Relaxed point defects in HfTiO4 (P-1)

Each is one defect in a periodic cell, named by the atoms that it adds and removes. Nearby atoms may have rearranged, and its site needn't be the most stable one. Unless it was free, the lattice is the bulk crystal's, which may come from another functional.

One interstitial B atom (BHf16O64Ti16, charge +3), loosely relaxed in r2SCAN:
97
Lattice="-0.5554 -1.0788 10.6382 9.4808 -0.6269 5.44 -0.9285 9.4803 5.4822" pbc="T T T"
Hf -0.027 1.308 1.116
O 1.323 0.08 2.063
O 0.984 2.358 3.085
Ti 2.08 0.715 3.821
O 0.771 -0.118 4.742
O 0.48 4.932 4.706
O 5.679 -0.112 4.8
O 3.314 1.512 5.018
O 0.702 2.341 5.769
O 5.645 2.3 5.867
O 0.358 7.386 5.872
O 3.233 3.944 6.051
Hf -0.324 0.725 6.507
Hf 4.594 0.678 6.584
Hf -0.665 5.748 6.567
Hf 4.269 5.679 6.64
Ti 1.96 3.033 7.018
Ti 6.899 3.039 7.121
Ti 1.578 8.11 7.116
O 1.008 -0.553 7.391
O 5.919 -0.607 7.443
O 0.678 4.45 7.439
O 5.582 4.407 7.551
O 3.086 1.55 7.735
O 8.026 1.55 7.8
O 2.718 6.547 7.755
O 5.54 1.705 8.415
O 0.648 1.784 8.36
O 0.29 6.777 8.43
O 5.147 6.707 8.521
O 2.767 3.908 8.638
O 7.61 3.887 8.755
O 2.319 8.8 8.848
Ti 1.602 5.399 8.913
Ti 1.784 0.285 9.017
Ti 6.675 0.211 9.089
Ti 6.262 5.243 9.222
Hf 4.053 2.557 9.517
Hf 8.867 2.563 9.697
Hf 3.743 7.634 9.721
O 5.4 -0.68 10.09
O 0.505 -0.548 10.054
O 0.4 4.279 10.138
O 4.985 4.317 10.203
O 3.013 0.993 10.311
O 7.871 0.919 10.377
O 2.676 6.001 10.356
O 7.526 5.978 10.474
O 5.279 1.81 11.149
O 0.526 2.073 11.147
B 1.049 3.604 11.192
O 0.068 6.806 11.209
O 2.502 3.497 11.335
O 4.972 6.766 11.263
O 7.79 3.385 11.398
O 2.614 8.426 11.486
O 7.504 8.44 11.541
Hf 4.364 0.104 11.786
Hf 3.926 5.171 11.941
Ti 6.524 2.487 12.419
Ti 1.337 7.531 12.448
O 0.518 4.025 12.53
Ti 6.251 7.477 12.51
Ti 1.775 2.179 12.749
O 5.599 -1.128 12.798
O 5.205 3.856 12.855
O 2.919 0.851 13.107
O 7.688 1.024 13.094
O 2.452 6.015 13.125
O 7.337 5.978 13.195
O 5.307 1.232 13.761
O -0.006 6.225 13.784
O 4.899 6.196 13.816
O 2.463 3.274 14.047
O 7.331 3.37 14.029
O 2.091 8.333 14.119
O 6.986 8.283 14.177
Ti 6.371 -0.287 14.433
Ti 1.179 4.804 14.406
Ti 6.018 4.738 14.469
Hf 8.589 2.037 14.859
Hf 3.877 2.048 15.02
Hf 3.424 7.059 14.991
Hf 8.298 6.997 15.071
O 4.816 3.82 15.531
O 7.673 0.441 15.668
O 2.386 5.425 15.675
O 7.263 5.392 15.785
O 4.684 6.253 16.578
O 7.558 2.871 16.72
O 7.187 7.84 16.846
O 2.323 7.875 16.782
Hf 8.425 4.669 17.399
Ti 5.927 6.969 17.837
O 7.019 5.494 18.566
O 6.703 7.809 19.496
Hf 8.008 6.518 20.398

One interstitial B atom (BHf16O64Ti16, charge +1), loosely relaxed in r2SCAN:
97
Lattice="-0.5554 -1.0788 10.6382 9.4808 -0.6269 5.44 -0.9285 9.4803 5.4822" pbc="T T T"
Hf -0.076 1.261 1.216
O 1.259 -0.03 2.105
O 0.941 2.264 3.047
Ti 2.047 0.79 3.769
O 0.765 -0.076 4.733
O 5.69 -0.135 4.816
O 0.496 4.922 4.802
O 3.302 1.521 5.013
O 0.743 2.341 5.798
O 5.648 2.3 5.838
O 0.398 7.386 5.831
O 3.244 3.964 6.07
Hf -0.309 0.727 6.508
Hf 4.608 0.708 6.577
Hf -0.64 5.762 6.556
Hf 4.311 5.69 6.661
Ti 1.985 3.055 7.057
Ti 7.034 2.825 7.212
Ti 1.617 8.059 7.15
O 1.007 -0.558 7.409
O 5.779 -0.676 7.525
O 0.688 4.447 7.451
O 5.706 4.466 7.461
O 7.788 1.095 7.807
O 3.094 1.543 7.757
O 2.768 6.572 7.786
O 5.524 1.736 8.421
O 0.672 1.782 8.383
O 0.314 6.787 8.395
O 5.199 6.731 8.506
O 2.722 3.877 8.704
O 7.535 3.701 8.848
O 2.373 8.882 8.811
Ti 1.768 0.265 9.038
Ti 6.304 5.206 9.138
Ti 1.469 5.309 9.078
Ti 6.647 0.232 9.155
Hf 4.025 2.579 9.587
Hf 8.982 2.55 9.685
Hf 3.728 7.615 9.668
O 5.324 -0.666 10.149
O 0.482 -0.535 10.081
O 5.044 4.335 10.144
O 0.212 4.446 10.076
O 7.909 0.937 10.397
O 2.902 1.034 10.379
O 7.598 5.925 10.398
O 2.703 5.999 10.366
O 5.306 1.758 11.147
O 0.153 6.92 11.139
O 0.252 2.05 11.237
O 5 6.784 11.231
O 2.941 3.434 11.389
O 7.829 3.379 11.451
O 2.619 8.44 11.472
O 7.467 8.38 11.552
Hf 4.316 0.111 11.869
Hf 3.97 5.184 11.933
Hf -0.914 5.421 11.861
B -0.712 2.829 12.083
Ti 1.852 2.436 12.428
Ti 6.549 2.483 12.398
Ti 1.392 7.549 12.462
Ti 6.177 7.495 12.545
O 5.595 -1.125 12.822
O 0.155 3.788 12.772
O 5.294 3.893 12.814
O 2.849 0.998 13.076
O 7.706 1.018 13.104
O 2.433 5.985 13.092
O 7.338 5.983 13.163
O 5.261 1.212 13.749
O 0.031 6.227 13.738
O 4.878 6.179 13.8
O 2.378 3.328 14.007
O 7.283 3.326 14.072
O 2.086 8.328 14.142
O 6.873 8.207 14.261
Ti 6.354 -0.259 14.479
Ti 6.034 4.736 14.462
Ti 1.176 4.805 14.478
Hf 8.646 2.082 14.822
Hf 3.818 2.051 14.991
Hf 8.324 7.045 15.01
Hf 3.458 7.089 15.012
O 4.785 3.834 15.474
O 7.624 0.507 15.701
O 2.402 5.445 15.691
O 7.301 5.436 15.747
O 4.715 6.265 16.571
O 7.738 2.92 16.755
O 2.31 7.885 16.793
O 7.203 7.852 16.874
Ti 5.942 6.982 17.866
O 7.094 5.51 18.51
O 6.692 7.81 19.534
Hf 8.013 6.506 20.393

One interstitial B atom (BHf16O64Ti16, charge -1), loosely relaxed in r2SCAN:
97
Lattice="-0.5554 -1.0788 10.6382 9.4808 -0.6269 5.44 -0.9285 9.4803 5.4822" pbc="T T T"
Hf -0.004 1.271 1.165
O 1.328 -0.011 2.076
O 0.911 2.343 3.008
Ti 2.04 0.913 3.681
O 0.807 -0.068 4.704
O 5.686 -0.166 4.847
O 0.448 4.935 4.768
O 3.343 1.515 4.951
O 0.736 2.369 5.733
O 5.639 2.31 5.755
O 0.296 7.337 5.819
O 3.212 3.965 6.012
Hf 4.597 0.705 6.521
Hf -0.29 0.752 6.471
Hf -0.712 5.685 6.539
Hf 4.225 5.686 6.632
Ti 1.939 3.07 7.021
Ti 6.844 3.002 7.097
Ti 1.404 7.88 7.181
O 1.021 -0.518 7.391
O 0.688 4.513 7.441
O 5.858 -0.623 7.489
O 5.531 4.398 7.519
O 3.077 1.577 7.674
O 7.963 1.496 7.781
O 2.752 6.558 7.848
O 5.513 1.744 8.338
O 0.648 1.836 8.334
O 5.189 6.752 8.529
O 0.325 6.853 8.497
O 2.716 3.926 8.663
O 2.666 8.93 8.707
O 7.573 3.826 8.755
Ti 1.752 0.328 9.016
Ti 6.657 0.276 9.067
Ti 1.442 5.298 9.111
Ti 6.312 5.251 9.158
Hf 4.055 2.686 9.487
Hf 8.897 2.565 9.64
Hf 3.765 7.508 9.871
O 0.467 -0.611 10.013
O 0.174 4.404 10.118
O 5.379 -0.602 10.154
O 5.018 4.413 10.159
O 3.054 1.043 10.262
O 7.913 0.93 10.366
O 2.661 5.943 10.47
O 7.524 5.941 10.451
O 5.402 1.981 11.012
O 0.463 1.813 11.074
O 0.102 6.847 11.21
O 4.989 6.741 11.315
O 7.858 3.343 11.404
O 2.957 3.399 11.355
O 2.601 8.427 11.471
O 7.504 8.377 11.542
Hf 4.376 0.472 11.693
Hf -0.905 5.21 11.892
Hf 3.955 5.109 12.01
Ti 1.678 2.542 12.36
Ti 6.594 2.453 12.465
Ti 1.337 7.524 12.508
Ti 6.252 7.477 12.569
O 0.427 3.954 12.768
O 5.251 -1.246 12.859
O 5.301 3.873 12.865
O 2.817 1.049 13.008
O 7.696 0.927 13.117
O 2.496 6.043 13.175
O 7.372 5.976 13.216
O 5.252 1.23 13.665
O 0.021 6.271 13.767
O 4.934 6.209 13.866
O 2.447 3.382 14.008
O 7.359 3.316 14.077
O 2.076 8.337 14.203
O 6.982 8.309 14.194
Ti 1.159 4.785 14.44
Ti 6.36 -0.245 14.492
Ti 6.07 4.709 14.507
Hf 3.761 2.09 14.891
Hf 8.655 2.033 14.984
Hf 3.472 7.074 14.998
Hf 8.297 7.065 15.124
O 4.779 3.833 15.504
O 7.636 0.405 15.713
O 2.365 5.523 15.749
O 7.275 5.422 15.814
O 4.661 6.267 16.587
O 7.558 2.837 16.75
O 7.216 7.871 16.868
O 2.409 7.904 17.012
Ti 5.966 6.887 17.856
B 2.989 7.898 18.285
O 7.086 5.438 18.525
O 6.58 7.756 19.507
Hf 7.977 6.507 20.371

One interstitial B atom (BHf16O64Ti16, atomic moments summing to 0.9 μB), loosely relaxed in r2SCAN:
97
Lattice="-0.5554 -1.0788 10.6382 9.4808 -0.6269 5.44 -0.9285 9.4803 5.4822" pbc="T T T"
Hf -0.074 1.269 1.214
O 1.261 -0.033 2.098
O 0.918 2.262 3.043
Ti 2.062 0.815 3.748
O 0.759 -0.064 4.719
O 5.691 -0.138 4.817
O 0.468 4.934 4.818
O 3.307 1.503 5.045
O 0.752 2.349 5.795
O 5.645 2.293 5.846
O 0.404 7.394 5.825
O 3.255 3.957 6.089
Hf -0.3 0.73 6.486
Hf -0.628 5.761 6.543
Hf 4.609 0.707 6.585
Hf 4.307 5.7 6.647
Ti 1.99 3.052 7.064
Ti 7.021 2.819 7.209
Ti 1.622 8.062 7.15
O 1.012 -0.546 7.402
O 5.769 -0.688 7.533
O 0.688 4.446 7.458
O 5.703 4.473 7.454
O 7.76 1.075 7.769
O 3.094 1.541 7.772
O 2.767 6.566 7.793
O 5.516 1.735 8.434
O 0.677 1.789 8.381
O 0.317 6.786 8.389
O 5.197 6.74 8.501
O 2.722 3.879 8.709
O 2.376 8.872 8.814
O 7.519 3.691 8.854
Ti 1.769 0.269 9.039
Ti 6.31 5.209 9.125
Ti 1.468 5.31 9.08
Ti 6.645 0.237 9.156
Hf 4.019 2.586 9.61
Hf 8.997 2.582 9.687
Hf 3.727 7.615 9.674
O 0.478 -0.534 10.073
O 5.054 4.341 10.137
O 0.211 4.445 10.08
O 5.326 -0.659 10.156
O 2.908 1.024 10.383
O 7.916 0.952 10.381
O 7.601 5.929 10.388
O 2.703 5.999 10.368
O 0.153 6.923 11.128
O 5.307 1.758 11.157
O 0.21 2.042 11.215
O 5.003 6.781 11.232
O 2.973 3.441 11.376
O 7.827 3.382 11.459
O 2.629 8.429 11.476
O 7.469 8.376 11.551
Hf 4.293 0.13 11.892
Hf 3.972 5.174 11.931
Hf -0.909 5.418 11.859
B -0.744 2.819 12.072
Ti 1.821 2.474 12.427
Ti 6.551 2.481 12.403
Ti 1.392 7.543 12.471
Ti 6.179 7.494 12.546
O 5.593 -1.122 12.817
O 0.116 3.774 12.776
O 5.307 3.899 12.81
O 2.85 0.972 13.121
O 7.714 1.012 13.094
O 2.439 5.981 13.094
O 7.344 5.984 13.155
O 0.027 6.237 13.717
O 5.274 1.218 13.754
O 4.882 6.178 13.803
O 2.382 3.297 14.071
O 7.286 3.322 14.075
O 2.08 8.322 14.15
O 6.871 8.206 14.263
Ti 6.352 -0.263 14.473
Ti 6.035 4.733 14.466
Ti 1.207 4.791 14.463
Hf 8.644 2.073 14.823
Hf 3.794 2.037 14.977
Hf 3.464 7.091 15.017
Hf 8.331 7.054 15.006
O 4.792 3.824 15.469
O 7.61 0.502 15.686
O 7.31 5.442 15.741
O 2.44 5.456 15.708
O 4.736 6.267 16.567
O 7.712 2.924 16.746
O 2.317 7.889 16.8
O 7.208 7.855 16.874
Ti 5.943 6.985 17.866
O 7.087 5.503 18.5
O 6.693 7.804 19.534
Hf 8.022 6.501 20.382

One interstitial B atom (BHf16O64Ti16, charge +2, atomic moments summing to 0.9 μB), loosely relaxed in r2SCAN:
97
Lattice="-0.5554 -1.0788 10.6382 9.4808 -0.6269 5.44 -0.9285 9.4803 5.4822" pbc="T T T"
Hf -0.014 1.316 1.133
O 1.303 0.044 2.063
O 0.93 2.294 3.088
Ti 2.074 0.752 3.807
O 0.765 -0.115 4.742
O 0.459 4.929 4.703
O 5.679 -0.109 4.806
O 3.308 1.503 5.066
O 0.702 2.338 5.764
O 5.641 2.297 5.876
O 0.361 7.384 5.859
O 3.234 3.942 6.04
Hf -0.322 0.72 6.497
Hf -0.655 5.742 6.547
Hf 4.588 0.682 6.598
Hf 4.268 5.682 6.617
Ti 1.966 3.026 7.01
Ti 6.897 3.042 7.115
Ti 1.58 8.106 7.124
O 1.002 -0.554 7.394
O 0.693 4.451 7.419
O 5.911 -0.607 7.451
O 5.59 4.422 7.536
O 3.078 1.543 7.759
O 7.999 1.545 7.791
O 2.728 6.541 7.753
O 0.646 1.784 8.349
O 5.521 1.712 8.436
O 0.295 6.768 8.417
O 5.151 6.722 8.523
O 2.776 3.908 8.62
O 7.595 3.875 8.761
Ti 1.611 5.398 8.902
O 2.312 8.789 8.854
Ti 1.78 0.287 9.022
Ti 6.648 0.212 9.101
Ti 6.261 5.246 9.213
Hf 4.025 2.56 9.55
Hf 8.864 2.556 9.69
Hf 3.739 7.641 9.725
O 5.385 -0.671 10.106
O 0.496 -0.547 10.056
O 0.415 4.271 10.109
O 4.988 4.32 10.193
O 3.001 0.975 10.323
O 7.858 0.92 10.382
O 2.679 6.004 10.351
O 7.529 5.977 10.46
O 0.51 2.075 11.128
O 5.26 1.812 11.172
B 1.083 3.603 11.157
O 0.078 6.817 11.191
O 2.532 3.498 11.28
O 4.971 6.763 11.271
O 7.793 3.377 11.401
O 2.619 8.42 11.498
O 7.502 8.44 11.55
Hf 4.312 0.13 11.837
Hf 3.925 5.162 11.944
Ti 6.532 2.479 12.423
O 0.556 4.063 12.489
Ti 1.334 7.526 12.454
Ti 6.25 7.478 12.517
O 5.59 -1.12 12.804
Ti 1.72 2.251 12.795
O 5.245 3.878 12.835
O 7.691 1.009 13.095
O 2.457 6.026 13.123
O 2.901 0.829 13.173
O 7.345 5.981 13.18
O 5.32 1.24 13.773
O -0.008 6.233 13.763
O 4.9 6.195 13.826
O 2.571 3.333 14.032
O 7.339 3.357 14.035
O 2.082 8.332 14.127
O 6.972 8.281 14.187
Ti 6.372 -0.286 14.437
Ti 1.199 4.769 14.38
Ti 6.024 4.732 14.467
Hf 8.594 2.024 14.868
Hf 3.857 2.028 15.005
Hf 3.419 7.059 15.001
Hf 8.306 7.007 15.057
O 4.837 3.805 15.524
O 7.665 0.436 15.676
O 2.407 5.424 15.686
O 7.281 5.395 15.771
O 4.697 6.254 16.576
O 7.569 2.878 16.732
O 2.324 7.875 16.791
O 7.187 7.834 16.851
Hf 8.438 4.682 17.388
Ti 5.92 6.974 17.846
O 7.017 5.489 18.553
O 6.698 7.802 19.504
Hf 8.019 6.513 20.393

One interstitial F atom (FHf16O64Ti16, charge -1), loosely relaxed in r2SCAN:
97
Lattice="-0.5554 -1.0788 10.6382 9.4808 -0.6269 5.44 -0.9285 9.4803 5.4822" pbc="T T T"
Hf -0.056 1.278 1.176
O 1.252 0.013 2.105
O 0.917 2.332 3.084
Ti 2.004 0.822 3.767
O 0.753 -0.103 4.738
O 5.677 -0.086 4.806
O 0.478 4.921 4.832
O 3.299 1.494 4.994
O 0.727 2.326 5.816
O 5.594 2.336 5.864
O 3.149 3.908 5.905
O 0.361 7.364 5.922
Hf -0.347 0.669 6.508
Hf 4.581 0.716 6.575
Hf -0.631 5.732 6.621
Hf 4.134 5.566 6.744
Ti 1.982 3.062 7.026
Ti 6.879 3.028 7.101
Ti 1.607 8.104 7.169
O 1.052 -0.586 7.388
O 5.899 -0.566 7.467
O 0.712 4.425 7.503
O 5.721 4.496 7.466
O 3.016 1.599 7.724
O 7.934 1.493 7.763
O 2.741 6.683 7.855
O 0.366 1.515 8.321
O 3.226 4.311 8.3
O 5.444 1.742 8.442
O 0.336 6.748 8.497
O 5.198 6.73 8.611
O 7.604 3.802 8.798
O 2.335 8.91 8.842
Ti 1.722 0.255 9.047
Ti 6.601 0.264 9.12
Ti 1.56 5.279 9.089
Ti 6.34 5.237 9.192
F 1.731 3.084 9.35
Hf 3.932 2.68 9.589
Hf -0.656 2.757 9.623
Hf 8.924 2.555 9.692
Hf 3.72 7.662 9.71
O 0.514 -0.66 10.076
O 5.395 -0.699 10.127
O 5.092 4.346 10.198
O 0.129 4.589 10.172
O 7.904 0.926 10.328
O 3.022 0.956 10.288
O 2.7 5.989 10.42
O 7.573 5.916 10.49
O 5.297 1.79 11.131
O 0.451 1.81 11.166
O 4.983 6.806 11.317
O 0.08 6.889 11.258
O 2.991 3.431 11.423
O 7.849 3.347 11.474
O 2.636 8.434 11.495
O 7.468 8.386 11.544
Hf 4.299 0.159 11.859
Hf -0.899 5.242 11.94
Hf 4.007 5.171 12.012
Ti 6.565 2.413 12.423
Ti 1.716 2.522 12.41
Ti 1.386 7.513 12.483
Ti 6.236 7.485 12.578
O 5.55 -1.174 12.811
O 0.435 3.936 12.798
O 7.486 0.82 12.91
O 5.329 3.88 12.858
O 2.798 1.019 13.047
O 2.497 6.011 13.171
O 7.379 5.981 13.224
O 5.223 1.195 13.731
O 0.043 6.234 13.816
O 4.931 6.176 13.896
O 2.456 3.352 14.016
O 7.343 3.204 14.113
O 2.098 8.318 14.155
O 6.952 8.288 14.22
Ti 6.408 -0.266 14.41
Ti 6.055 4.631 14.531
Ti 1.162 4.748 14.458
Hf 3.755 2.038 14.895
Hf 3.424 7.022 15.069
Hf 8.291 6.987 15.089
O 4.781 3.771 15.501
O 7.659 0.464 15.632
O 2.375 5.411 15.759
O 7.255 5.384 15.805
O 4.632 6.185 16.671
O 7.609 2.836 16.79
O 2.307 7.899 16.802
O 7.165 7.79 16.871
Ti 5.881 6.903 17.876
O 7.083 5.458 18.568
O 6.689 7.761 19.526
Hf 8.007 6.47 20.407

One interstitial F atom (FHf16O64Ti16, charge +1), loosely relaxed in r2SCAN:
97
Lattice="-0.5554 -1.0788 10.6382 9.4808 -0.6269 5.44 -0.9285 9.4803 5.4822" pbc="T T T"
Hf -0.047 1.255 1.185
O 1.095 -0.137 2.181
O 0.9 2.306 3.053
Ti 1.962 0.809 3.773
O 5.628 -0.103 4.75
O 0.755 -0.084 4.779
O 0.449 4.92 4.773
O 3.207 1.567 4.97
O 0.67 2.365 5.791
O 5.533 2.322 5.939
O 0.362 7.349 5.86
O 3.195 4.023 6.129
Hf -0.344 0.738 6.508
Hf 4.515 0.672 6.544
Hf -0.663 5.736 6.577
Hf 4.236 5.782 6.691
Ti 1.916 3.042 7.065
Ti 6.833 3.027 7.142
Ti 1.533 8.052 7.185
O 0.966 -0.576 7.397
O 5.871 -0.562 7.418
O 0.669 4.459 7.458
O 5.548 4.455 7.537
O 3.052 1.562 7.679
O 7.947 1.526 7.794
O 2.714 6.594 7.826
O 0.624 1.77 8.361
O 0.291 6.757 8.438
O 5.508 1.739 8.457
O 5.157 6.785 8.503
O 2.66 3.853 8.733
O 7.57 3.859 8.762
O 2.329 8.927 8.781
Ti 1.725 0.267 9.003
Ti 6.616 0.249 9.088
Ti 1.414 5.272 9.123
Ti 6.294 5.284 9.172
Hf 4.034 2.62 9.588
Hf 8.88 2.552 9.656
Hf 3.645 7.624 9.677
O 5.334 -0.703 10.038
O 0.51 -0.626 10.071
O 0.156 4.387 10.112
O 3.025 0.97 10.187
O 5.049 4.362 10.174
O 7.856 0.932 10.37
O 2.661 5.978 10.386
O 7.552 5.952 10.434
O 0.367 1.83 11.088
O 5.304 1.743 11.181
O 0.075 6.838 11.169
O 4.957 6.806 11.224
O 2.913 3.387 11.396
O 7.809 3.391 11.389
O 2.56 8.421 11.433
O 7.444 8.401 11.493
Hf 4.212 0.032 11.666
Hf -0.984 5.244 11.865
Hf 3.967 5.165 11.93
Ti 1.559 2.594 12.331
Ti 6.563 2.487 12.377
Ti 1.323 7.492 12.444
F 2.32 0.633 12.518
Ti 6.198 7.505 12.494
O 5.656 -0.993 12.731
O 0.381 3.957 12.733
O 5.3 3.898 12.812
O 7.68 1.004 13.11
O 2.457 5.991 13.112
O 7.336 6.014 13.164
O 4.188 1.086 13.494
O 0.02 6.221 13.756
O 4.898 6.203 13.788
O 5.504 1.477 14.01
O 2.34 3.182 14.032
O 7.353 3.361 14.03
O 2.074 8.325 14.075
O 6.932 8.315 14.165
Ti 6.418 -0.375 14.446
Ti 1.153 4.719 14.435
Ti 6.066 4.734 14.438
Hf 3.386 7.016 14.94
Hf 8.6 2.029 14.959
Hf 8.297 7.06 15.014
Hf 3.752 2.206 15.162
O 4.801 3.922 15.539
O 7.583 0.407 15.698
O 2.411 5.38 15.669
O 7.27 5.443 15.734
O 4.659 6.321 16.578
O 7.486 2.855 16.732
O 2.25 7.787 16.725
O 7.18 7.858 16.825
Ti 5.921 6.991 17.809
O 7.04 5.476 18.489
O 6.714 7.765 19.492
Hf 8.045 6.472 20.375

One interstitial F atom (FHf16O64Ti16, charge +3), loosely relaxed in r2SCAN:
97
Lattice="-0.5554 -1.0788 10.6382 9.4808 -0.6269 5.44 -0.9285 9.4803 5.4822" pbc="T T T"
Hf -0.08 1.357 1.089
F 1.566 0.177 1.729
O 0.959 2.311 2.963
Ti 2.326 0.991 3.547
O 0.631 -0.025 4.351
O 5.66 -0.11 4.756
O 0.496 4.953 4.809
O 3.328 1.542 4.937
O 0.758 2.319 5.738
O 5.622 2.331 5.819
O 0.385 7.406 5.885
O 3.259 3.972 6.046
Hf 4.618 0.699 6.544
Hf -0.354 0.803 6.536
Hf 4.321 5.709 6.635
Hf -0.631 5.76 6.585
Ti 1.981 3.07 7.015
Ti 1.802 7.922 6.996
Ti 6.87 3.041 7.096
O 1.112 -0.458 7.221
O 0.701 4.467 7.447
O 5.984 -0.535 7.495
O 5.63 4.445 7.51
O 3.098 1.574 7.672
O 7.955 1.526 7.798
O 2.819 6.555 7.805
O 0.64 1.796 8.326
O 5.493 1.815 8.379
O 0.372 6.783 8.426
O 9.209 -0.769 8.523
O 5.217 6.75 8.511
O 2.709 3.891 8.684
O 2.333 8.87 8.716
O 7.638 3.864 8.758
Ti 1.784 0.309 8.979
Ti 1.455 5.27 9.113
Ti 6.537 0.478 9.191
Ti 6.347 5.257 9.186
Hf 4.001 2.644 9.583
Hf 8.983 2.591 9.636
Hf 3.714 7.617 9.651
O 0.488 -0.585 9.924
O 5.416 -0.662 10.066
O 0.194 4.415 10.115
O 5.07 4.364 10.166
O 3.033 0.983 10.264
O 7.923 0.984 10.369
O 2.7 6.001 10.377
O 7.556 5.968 10.494
O 5.415 1.753 11.046
O 0.458 1.864 11.053
O 0.125 6.801 11.195
O 4.989 6.806 11.227
O 2.943 3.41 11.364
O 7.841 3.392 11.42
O 2.644 8.442 11.435
O 7.507 8.411 11.613
Hf 4.362 0.176 11.809
Hf 3.941 5.148 11.925
Hf -0.917 5.185 11.96
Ti 1.645 2.546 12.355
Ti 6.578 2.514 12.405
Ti 1.401 7.548 12.458
Ti 6.159 7.463 12.47
O 5.663 -1.089 12.734
O 0.42 3.916 12.805
O 5.284 3.89 12.83
O 2.826 1.001 13.008
O 7.676 1.017 13.117
O 2.517 6.026 13.15
O 7.386 6.04 13.259
O 5.242 1.226 13.691
O 0.06 6.257 13.777
O 4.977 6.272 13.803
O 2.45 3.348 14.026
O 7.332 3.351 14.047
O 2.11 8.349 14.092
Ti 6.36 -0.28 14.396
Ti 6.067 4.742 14.45
O 6.983 8.372 14.37
Ti 1.194 4.77 14.451
Hf 8.655 2.06 14.944
Hf 3.844 2.157 14.923
Hf 3.455 7.077 14.987
Hf 8.379 6.79 15.128
O 4.807 3.869 15.485
O 7.624 0.428 15.675
O 7.26 5.321 15.83
O 2.362 5.521 15.782
O 4.741 6.274 16.56
O 7.578 2.829 16.746
O 2.419 7.911 16.752
O 7.295 7.836 16.861
Ti 5.995 6.961 17.834
O 7.104 5.472 18.547
O 6.695 7.783 19.513
Hf 8.038 6.492 20.375

One interstitial F atom (FHf16O64Ti16, atomic moments summing to 0.9 μB), loosely relaxed in r2SCAN:
97
Lattice="-0.5554 -1.0788 10.6382 9.4808 -0.6269 5.44 -0.9285 9.4803 5.4822" pbc="T T T"
Hf -0.034 1.26 1.165
O 1.327 0.08 2.095
O 0.941 2.368 3.16
Ti 2.178 0.967 3.762
F 0.691 -0.255 4.535
O 5.729 -0.198 4.77
O 3.681 1.449 4.78
O 0.413 4.984 4.752
O 1.618 1.431 5.727
O 5.673 2.335 5.836
O 0.359 7.405 5.88
O 0.214 2.747 6.007
O 3.2 3.875 6.01
Hf 4.614 0.712 6.536
Hf -0.293 0.756 6.484
Hf -0.636 5.753 6.545
Hf 4.193 5.67 6.669
Ti 1.916 2.987 7.003
Ti 6.843 3.026 7.12
Ti 1.582 8.096 7.18
O 0.974 -0.603 7.391
O 5.918 -0.588 7.413
O 0.753 4.551 7.424
O 5.524 4.404 7.552
O 3.166 1.54 7.761
O 7.993 1.541 7.767
O 2.738 6.586 7.837
O 5.573 1.725 8.427
O 0.673 1.764 8.366
O 0.273 6.786 8.426
O 5.172 6.73 8.532
O 2.7 3.857 8.667
O 7.575 3.899 8.742
O 2.305 8.852 8.865
Ti 1.779 0.253 9.028
Ti 6.637 0.204 9.092
Ti 1.444 5.272 9.091
Ti 6.268 5.265 9.201
Hf 4.029 2.573 9.557
Hf 8.84 2.605 9.612
Hf 3.681 7.591 9.697
O 0.508 -0.618 10.031
O 5.373 -0.695 10.075
O 0.171 4.383 10.08
O 5.042 4.324 10.193
O 7.924 0.88 10.304
O 3.015 0.951 10.296
O 2.666 5.968 10.404
O 7.535 5.986 10.443
O 5.322 1.743 11.135
O 0.421 1.812 11.121
O 0.07 6.814 11.165
O 2.913 3.383 11.346
O 4.96 6.744 11.267
O 7.672 3.457 11.4
O 2.594 8.445 11.486
O 7.49 8.382 11.523
Hf 4.296 0.132 11.856
Hf -0.929 5.187 11.902
Hf 3.928 5.126 11.959
Ti 6.543 2.447 12.421
Ti 1.667 2.513 12.363
Ti 1.33 7.508 12.448
Ti 6.226 7.469 12.482
O 5.63 -1.132 12.736
O 0.414 3.917 12.763
O 5.184 3.784 12.908
O 2.758 0.977 13.021
O 7.707 0.98 13.081
O 2.453 6.002 13.128
O 7.316 5.931 13.187
O 5.261 1.162 13.697
O 0.028 6.227 13.749
O 4.885 6.165 13.839
O 2.449 3.341 14
O 7.283 3.272 14.079
O 2.068 8.291 14.132
O 6.948 8.238 14.161
Ti 6.372 -0.335 14.404
Ti 1.164 4.744 14.415
Ti 6.009 4.683 14.469
Hf 3.866 2.142 14.868
Hf 8.63 2.002 14.962
Hf 8.21 6.877 15.005
Hf 3.405 7.031 15.021
O 7.632 0.37 15.649
O 4.804 3.833 15.56
O 2.385 5.406 15.717
O 7.22 5.339 15.791
O 4.661 6.226 16.604
O 7.551 2.814 16.743
O 7.218 7.837 16.815
O 2.319 7.866 16.814
Ti 5.964 6.932 17.806
O 7.068 5.448 18.491
O 6.705 7.752 19.468
Hf 8.037 6.49 20.353
